Relaxed point defects in Hg3CdTe4 (P-43m)

Each is one defect in a periodic cell, named by the atoms that it adds and removes. Nearby atoms may have rearranged, and its site needn't be the most stable one. Unless it was free, the lattice is the bulk crystal's, which may come from another functional.

One interstitial P atom (Cd8Hg24PTe32, net moment 1 μB), relaxed in r2SCAN+rVV10 with the lattice free:
65
Lattice="13.13 -0.0039 -0.0344 -0.0037 13.0386 0.0279 -0.0344 0.028 12.9965" pbc="T T T"
Cd 6.522 13.013 0.038
Cd -0.001 6.45 0.069
Cd 6.499 6.54 0.104
Cd 0.011 13.003 0.112
Te 8.39 1.62 1.369
Te 1.788 1.65 1.513
Te 1.694 8.229 1.5
Te 8.304 8.191 1.513
Te 11.429 4.985 1.744
Te 4.876 11.449 1.702
Te 4.835 4.99 1.752
Te 11.435 11.516 1.755
Hg 12.957 2.942 2.896
Hg 6.814 3.333 2.851
Hg 6.703 9.836 3.091
Hg 0.064 9.811 3.166
Hg 9.514 0.028 3.362
Hg 9.552 6.592 3.444
Hg 2.972 6.775 3.413
Hg 3.003 12.992 3.399
Te 5.303 1.269 4.498
Te 11.424 1.515 4.839
Te 5.136 8.194 4.823
Te 11.463 8.19 4.792
Te 8.091 4.795 4.958
Te 1.57 11.313 5.048
Te 8.111 11.352 5.032
Hg 4.118 3.532 5.216
Te 0.696 4.441 5.36
P 2.856 5.546 5.601
Hg 10.012 3.315 6.47
Hg 3.564 9.787 6.455
Hg 10.089 9.938 6.472
Cd 0.025 0.084 6.637
Cd 6.497 6.508 6.681
Cd 6.503 13 6.747
Cd 12.712 6.644 6.759
Te 1.855 1.847 7.826
Te 1.68 8.11 8.001
Te 8.285 8.217 8.048
Te 8.245 1.664 8.107
Te 4.876 4.793 8.173
Te 4.776 11.479 8.319
Te 11.504 11.51 8.269
Te 11.238 4.926 8.405
Hg 0.105 3.206 9.492
Hg 0.097 9.702 9.646
Hg 6.579 9.767 9.64
Hg 6.586 3.262 9.747
Hg 3.129 6.389 9.715
Hg 2.788 0.131 9.764
Hg 9.663 0.027 9.883
Hg 9.479 6.637 10.007
Te 11.617 1.587 11.245
Te 4.941 8.041 11.243
Te 4.885 1.535 11.277
Te 11.531 8.115 11.326
Te 1.552 4.811 11.417
Te 1.568 11.33 11.479
Te 8.134 11.33 11.46
Te 8.101 4.819 11.569
Hg 3.585 3.42 12.827
Hg 10.212 3.378 12.817
Hg 3.602 9.842 12.838
Hg 10.104 9.885 12.931
